Relaxed surfaces of W (Pm-3n)

Miller indices refer to the conventional cell with roughly a = 5.1 Å. A slab's termination, or an adsorbate's site, needn't be the most stable one. Unless it was free, the lattice is the bulk crystal's, which may come from another functional.

A (100) slab with C added as an adsorbate (CW32), relaxed in r2SCAN with the first 23 atoms held:
33
Lattice="7.1475 0 0 0 7.1475 0 0 0 24.848" pbc="T T F"
W 1.787 1.787 6.35
W 3.539 0.034 7.395
W 0.034 3.539 7.395
W 6.265 0.912 7.54
W 4.456 2.662 7.54
W 2.662 4.456 7.54
W 0.912 6.265 7.54
W 5.361 5.361 8.289
W 1.787 1.787 8.76
W 0 0 9.938
W 4.463 0.879 9.92
W 6.258 2.695 9.92
W 3.573 3.573 9.938
W 0.879 4.463 9.92
W 2.695 6.258 9.92
W 5.361 5.361 10.99
W 1.787 1.787 11.358
W 3.574 0 12.41
W 6.269 0.889 12.428
W 4.453 2.685 12.428
W 0 3.574 12.41
W 2.685 4.453 12.428
W 0.889 6.269 12.428
W 5.319 5.383 13.692
W 1.732 1.776 14.024
W 2.618 6.336 14.75
W 4.472 0.935 14.807
W 6.208 2.745 14.833
W 0.99 4.453 14.764
W 3.541 3.574 14.939
W 7.066 7.113 14.956
C 6.499 5.1 15.717
W 4.678 5.564 16.205

A (100) slab with C added as an adsorbate (CW32), relaxed in r2SCAN with the first 23 atoms held:
33
Lattice="7.1475 0 0 0 7.1475 0 0 0 24.848" pbc="T T F"
W 1.787 1.787 6.35
W 3.539 0.034 7.395
W 0.034 3.539 7.395
W 6.265 0.912 7.54
W 4.456 2.662 7.54
W 2.662 4.456 7.54
W 0.912 6.265 7.54
W 5.361 5.361 8.289
W 1.787 1.787 8.76
W 0 0 9.938
W 4.463 0.879 9.92
W 6.258 2.695 9.92
W 3.573 3.573 9.938
W 0.879 4.463 9.92
W 2.695 6.258 9.92
W 5.361 5.361 10.99
W 1.787 1.787 11.358
W 3.574 0 12.41
W 6.269 0.889 12.428
W 4.453 2.685 12.428
W 0 3.574 12.41
W 2.685 4.453 12.428
W 0.889 6.269 12.428
W 5.351 5.352 13.591
W 1.787 1.662 14.029
W 4.543 0.943 14.802
W 6.288 2.731 14.846
W 2.759 6.271 14.795
W 0.849 4.633 14.874
W 3.54 3.609 15.046
W 7.087 7.139 14.951
C 1.58 2.953 15.573
W 5.29 5.393 16.005

A (100) slab (W32), relaxed in r2SCAN with the first 23 atoms held:
32
Lattice="7.1475 0 0 0 7.1475 0 0 0 24.848" pbc="T T F"
W 1.787 1.787 6.35
W 3.539 0.034 7.395
W 0.034 3.539 7.395
W 6.265 0.912 7.54
W 4.456 2.662 7.54
W 2.662 4.456 7.54
W 0.912 6.265 7.54
W 5.361 5.361 8.289
W 1.787 1.787 8.76
W 0 0 9.938
W 4.463 0.879 9.92
W 6.258 2.695 9.92
W 3.573 3.573 9.938
W 0.879 4.463 9.92
W 2.695 6.258 9.92
W 5.361 5.361 10.99
W 1.787 1.787 11.358
W 3.574 0 12.41
W 6.269 0.889 12.428
W 4.453 2.685 12.428
W 0 3.574 12.41
W 2.685 4.453 12.428
W 0.889 6.269 12.428
W 5.36 5.36 13.587
W 1.785 1.786 14.062
W 4.484 0.881 14.81
W 6.233 2.691 14.81
W 0.881 4.483 14.809
W 2.691 6.233 14.809
W 3.607 3.607 14.954
W 7.111 7.112 14.953
W 5.359 5.358 15.997

A (100) slab with O added as an adsorbate (OW32), relaxed in r2SCAN with the first 23 atoms held:
33
Lattice="7.1475 0 0 0 7.1475 0 0 0 24.848" pbc="T T F"
W 1.787 1.787 6.35
W 3.539 0.034 7.395
W 0.034 3.539 7.395
W 6.265 0.912 7.54
W 4.456 2.662 7.54
W 2.662 4.456 7.54
W 0.912 6.265 7.54
W 5.361 5.361 8.289
W 1.787 1.787 8.76
W 0 0 9.938
W 4.463 0.879 9.92
W 6.258 2.695 9.92
W 3.573 3.573 9.938
W 0.879 4.463 9.92
W 2.695 6.258 9.92
W 5.361 5.361 10.99
W 1.787 1.787 11.358
W 3.574 0 12.41
W 6.269 0.889 12.428
W 4.453 2.685 12.428
W 0 3.574 12.41
W 2.685 4.453 12.428
W 0.889 6.269 12.428
W 5.348 5.375 13.575
W 1.773 1.803 14.008
W 4.455 0.913 14.809
W 2.661 6.267 14.809
W 7.098 0.007 14.919
W 6.218 2.673 14.859
W 3.57 3.626 14.92
W 0.901 4.504 14.859
W 5.418 5.305 16.012
O 6.787 3.935 16.42

A (100) slab with O added as an adsorbate (OW32), relaxed in r2SCAN with the first 23 atoms held:
33
Lattice="7.1475 0 0 0 7.1475 0 0 0 24.848" pbc="T T F"
W 1.787 1.787 6.35
W 3.539 0.034 7.395
W 0.034 3.539 7.395
W 6.265 0.912 7.54
W 4.456 2.662 7.54
W 2.662 4.456 7.54
W 0.912 6.265 7.54
W 5.361 5.361 8.289
W 1.787 1.787 8.76
W 0 0 9.938
W 4.463 0.879 9.92
W 6.258 2.695 9.92
W 3.573 3.573 9.938
W 0.879 4.463 9.92
W 2.695 6.258 9.92
W 5.361 5.361 10.99
W 1.787 1.787 11.358
W 3.574 0 12.41
W 6.269 0.889 12.428
W 4.453 2.685 12.428
W 0 3.574 12.41
W 2.685 4.453 12.428
W 0.889 6.269 12.428
W 5.345 5.364 13.586
W 1.817 1.807 14.043
W 0.892 4.528 14.732
W 4.499 0.844 14.787
W 2.711 6.256 14.821
W 6.257 2.708 14.911
W 7.142 0.005 14.958
W 3.563 3.627 14.963
W 5.325 5.495 16.023
O 5.077 3.498 16.378

A (100) slab with S added as an adsorbate (SW32), relaxed in r2SCAN with the first 23 atoms held:
33
Lattice="7.1475 0 0 0 7.1475 0 0 0 24.848" pbc="T T F"
W 1.787 1.787 6.35
W 3.539 0.034 7.395
W 0.034 3.539 7.395
W 6.265 0.912 7.54
W 4.456 2.662 7.54
W 2.662 4.456 7.54
W 0.912 6.265 7.54
W 5.361 5.361 8.289
W 1.787 1.787 8.76
W 0 0 9.938
W 4.463 0.879 9.92
W 6.258 2.695 9.92
W 3.573 3.573 9.938
W 0.879 4.463 9.92
W 2.695 6.258 9.92
W 5.361 5.361 10.99
W 1.787 1.787 11.358
W 3.574 0 12.41
W 6.269 0.889 12.428
W 4.453 2.685 12.428
W 0 3.574 12.41
W 2.685 4.453 12.428
W 0.889 6.269 12.428
W 5.363 5.358 13.584
W 1.762 1.811 13.999
W 4.446 0.913 14.796
W 2.66 6.274 14.796
W 6.211 2.677 14.872
W 3.579 3.623 14.924
W 0.896 4.509 14.872
W 7.097 7.141 14.924
W 5.354 5.366 16.016
S 6.924 3.797 16.936

A (100) slab with S added as an adsorbate (SW32), relaxed in r2SCAN with the first 23 atoms held:
33
Lattice="7.1475 0 0 0 7.1475 0 0 0 24.848" pbc="T T F"
W 1.787 1.787 6.35
W 3.539 0.034 7.395
W 0.034 3.539 7.395
W 6.265 0.912 7.54
W 4.456 2.662 7.54
W 2.662 4.456 7.54
W 0.912 6.265 7.54
W 5.361 5.361 8.289
W 1.787 1.787 8.76
W 0 0 9.938
W 4.463 0.879 9.92
W 6.258 2.695 9.92
W 3.573 3.573 9.938
W 0.879 4.463 9.92
W 2.695 6.258 9.92
W 5.361 5.361 10.99
W 1.787 1.787 11.358
W 3.574 0 12.41
W 6.269 0.889 12.428
W 4.453 2.685 12.428
W 0 3.574 12.41
W 2.685 4.453 12.428
W 0.889 6.269 12.428
W 5.347 5.357 13.6
W 1.799 1.773 14.015
W 6.347 2.682 14.829
W 0.911 4.537 14.771
W 2.738 6.255 14.797
W 4.515 0.882 14.911
W 7.119 7.095 14.941
W 3.518 3.603 14.963
W 5.334 5.298 16.013
S 4.857 2.793 16.773

A (100) slab with C added as an adsorbate (CW32), relaxed in RPBE with the first 17 atoms held:
33
Lattice="7.213 0 0 0 7.213 0 0 0 24.9407" pbc="T T F"
W 1.803 1.803 6.352
W 0.034 0.034 7.412
W 3.573 3.573 7.412
W 4.499 0.918 7.556
W 6.32 2.688 7.556
W 0.918 4.499 7.556
W 2.688 6.32 7.556
W 5.41 5.41 8.31
W 1.803 1.803 8.782
W 3.606 0 9.973
W 6.314 0.887 9.956
W 4.505 2.719 9.956
W 0 3.606 9.973
W 2.719 4.505 9.956
W 0.887 6.314 9.956
W 5.41 5.41 11.042
W 1.803 1.803 11.399
W 2.723 6.332 12.444
W 7.202 0.008 12.466
W 4.507 0.909 12.473
W 6.335 2.71 12.501
W 3.613 3.609 12.457
W 0.893 4.51 12.46
W 5.372 5.392 13.757
W 1.75 1.819 14.092
W 2.642 4.435 14.806
W 0.995 6.334 14.82
W 6.265 0.846 14.911
W 4.509 2.668 14.88
W 3.576 0 15
W 7.136 3.648 15.029
C 6.559 5.677 15.794
W 4.722 5.21 16.29

A (100) slab with C added as an adsorbate (CW32), relaxed in RPBE with the first 17 atoms held:
33
Lattice="7.213 0 0 0 7.213 0 0 0 24.9407" pbc="T T F"
W 1.803 1.803 6.352
W 0.034 0.034 7.412
W 3.573 3.573 7.412
W 4.499 0.918 7.556
W 6.32 2.688 7.556
W 0.918 4.499 7.556
W 2.688 6.32 7.556
W 5.41 5.41 8.31
W 1.803 1.803 8.782
W 3.606 0 9.973
W 6.314 0.887 9.956
W 4.505 2.719 9.956
W 0 3.606 9.973
W 2.719 4.505 9.956
W 0.887 6.314 9.956
W 5.41 5.41 11.042
W 1.803 1.803 11.399
W 4.496 0.895 12.483
W 6.323 2.705 12.474
W 3.61 3.61 12.463
W 0.895 4.496 12.483
W 2.705 6.323 12.474
W 7.207 7.207 12.5
W 5.399 5.399 13.655
W 1.79 1.79 14.06
W 4.5 2.708 14.87
W 2.708 4.5 14.87
W 6.279 0.928 14.963
W 7.172 3.621 14.996
W 0.928 6.279 14.963
W 3.621 7.172 14.996
W 5.471 5.471 16.181
C 6.828 6.828 16.474

A (100) slab (W32), relaxed in RPBE with the first 17 atoms held:
32
Lattice="7.213 0 0 0 7.213 0 0 0 24.9407" pbc="T T F"
W 1.803 1.803 6.352
W 0.034 0.034 7.412
W 3.573 3.573 7.412
W 4.499 0.918 7.556
W 6.32 2.688 7.556
W 0.918 4.499 7.556
W 2.688 6.32 7.556
W 5.41 5.41 8.31
W 1.803 1.803 8.782
W 3.606 0 9.973
W 6.314 0.887 9.956
W 4.505 2.719 9.956
W 0 3.606 9.973
W 2.719 4.505 9.956
W 0.887 6.314 9.956
W 5.41 5.41 11.042
W 1.803 1.803 11.399
W 0 0.001 12.469
W 4.492 0.899 12.487
W 6.327 2.709 12.488
W 3.605 3.606 12.469
W 0.898 4.493 12.487
W 2.707 6.328 12.487
W 5.408 5.41 13.658
W 1.8 1.805 14.138
W 6.291 0.893 14.888
W 4.521 2.716 14.889
W 2.712 4.527 14.887
W 0.889 6.297 14.888
W 7.176 3.642 15.03
W 3.638 7.18 15.03
W 5.406 5.412 16.089

A (100) slab with O added as an adsorbate (OW32), relaxed in RPBE with the first 17 atoms held:
33
Lattice="7.213 0 0 0 7.213 0 0 0 24.9407" pbc="T T F"
W 1.803 1.803 6.352
W 0.034 0.034 7.412
W 3.573 3.573 7.412
W 4.499 0.918 7.556
W 6.32 2.688 7.556
W 0.918 4.499 7.556
W 2.688 6.32 7.556
W 5.41 5.41 8.31
W 1.803 1.803 8.782
W 3.606 0 9.973
W 6.314 0.887 9.956
W 4.505 2.719 9.956
W 0 3.606 9.973
W 2.719 4.505 9.956
W 0.887 6.314 9.956
W 5.41 5.41 11.042
W 1.803 1.803 11.399
W 4.504 0.898 12.483
W 6.323 2.708 12.478
W 3.605 3.605 12.476
W 0.899 4.503 12.483
W 2.709 6.322 12.479
W 7.21 7.209 12.497
W 5.397 5.396 13.651
W 1.789 1.786 14.083
W 6.276 0.908 14.945
W 4.493 2.681 14.885
W 2.682 4.491 14.885
W 0.91 6.274 14.946
W 7.163 3.6 14.995
W 3.603 7.161 14.996
W 5.477 5.474 16.107
O 6.854 6.854 16.544

A (100) slab with O added as an adsorbate (OW32), relaxed in RPBE with the first 17 atoms held:
33
Lattice="7.213 0 0 0 7.213 0 0 0 24.9407" pbc="T T F"
W 1.803 1.803 6.352
W 0.034 0.034 7.412
W 3.573 3.573 7.412
W 4.499 0.918 7.556
W 6.32 2.688 7.556
W 0.918 4.499 7.556
W 2.688 6.32 7.556
W 5.41 5.41 8.31
W 1.803 1.803 8.782
W 3.606 0 9.973
W 6.314 0.887 9.956
W 4.505 2.719 9.956
W 0 3.606 9.973
W 2.719 4.505 9.956
W 0.887 6.314 9.956
W 5.41 5.41 11.042
W 1.803 1.803 11.399
W 4.495 0.889 12.469
W 6.328 2.696 12.463
W 3.606 3.599 12.472
W 0.891 4.49 12.517
W 2.702 6.324 12.503
W 0.013 7.189 12.472
W 5.402 5.388 13.658
W 1.781 1.825 14.119
W 6.251 0.898 14.797
W 4.502 2.726 14.89
W 2.75 4.532 14.873
W 7.154 3.588 15.043
W 0.868 6.306 15.004
W 3.596 7.201 15.037
W 5.258 5.359 16.116
O 0.057 5.116 16.494

A (100) slab with O added as an adsorbate (OW32), relaxed in RPBE with the first 17 atoms held:
33
Lattice="7.213 0 0 0 7.213 0 0 0 24.9407" pbc="T T F"
W 1.803 1.803 6.352
W 0.034 0.034 7.412
W 3.573 3.573 7.412
W 4.499 0.918 7.556
W 6.32 2.688 7.556
W 0.918 4.499 7.556
W 2.688 6.32 7.556
W 5.41 5.41 8.31
W 1.803 1.803 8.782
W 3.606 0 9.973
W 6.314 0.887 9.956
W 4.505 2.719 9.956
W 0 3.606 9.973
W 2.719 4.505 9.956
W 0.887 6.314 9.956
W 5.41 5.41 11.042
W 1.803 1.803 11.399
W 0.003 0.003 12.468
W 4.494 0.901 12.475
W 6.326 2.708 12.476
W 3.604 3.604 12.469
W 0.9 4.494 12.476
W 2.707 6.327 12.476
W 5.41 5.411 13.598
W 1.804 1.805 14.131
W 6.274 0.87 14.867
W 4.548 2.738 14.867
W 2.737 4.548 14.867
W 0.87 6.274 14.867
W 7.159 3.662 15.026
W 3.662 7.16 15.025
W 5.407 5.408 16.295
O 5.399 5.403 18.019
